Relaxed crystal structures

Mg4TeSe2S (R-3m), relaxed in r2SCAN+rVV10:
{"group": "R-3m", "cell": {"a": 3.897, "c": 38.21}, "sites": [["Te", "3a", 0, 0, 0], ["S", "3b", 0, 0, 0.5], ["Se", "6c", 0, 0, 0.2457], ["Mg", "6c", 0, 0, 0.1286], ["Mg", "6c", 0, 0, 0.3802]]}

Mg4TeSe2S (P63/mmc), relaxed in r2SCAN+rVV10:
{"group": "P6_3/mmc", "cell": {"a": 3.9, "c": 25.443}, "sites": [["S", "2a", 0, 0, 0], ["Mg", "4f", "1/3", "2/3", 0.0571], ["Se", "4f", "1/3", "2/3", 0.6186], ["Mg", "4e", 0, 0, 0.1799], ["Te", "2c", "1/3", "2/3", 0.25]]}
